Relaxed surfaces of Zr3HfC4 (Pm-3m)

Miller indices refer to the conventional cell with roughly a = 4.7 Å. A slab's termination, or an adsorbate's site, needn't be the most stable one. Unless it was free, the lattice is the bulk crystal's, which may come from another functional.

A (100) slab (12 C, 3 Hf and 9 Zr atoms), relaxed in PBEsol with the first 8 atoms held:
24
Lattice="4.6537 0 0 0 4.6537 0 0 0 26.6344" pbc="T T F"
Hf 0 0 12.154
C 2.327 0 12.154
C 0 2.327 12.154
Zr 2.327 2.327 12.154
C 0 0 14.481
Zr 2.327 0 14.481
Zr 0 2.327 14.481
C 2.327 2.327 14.481
C 2.327 0 7.501
C 0 2.327 7.501
Hf 0 0 7.613
Zr 2.327 2.327 7.571
C 0 0 9.816
C 2.327 2.327 9.806
Zr 2.327 0 9.852
Zr 0 2.327 9.852
Hf 0 0 16.784
C 2.327 0 16.823
C 0 2.327 16.823
Zr 2.327 2.327 16.784
Zr 2.327 0 19.047
Zr 0 2.327 19.047
C 0 0 19.105
C 2.327 2.327 19.136
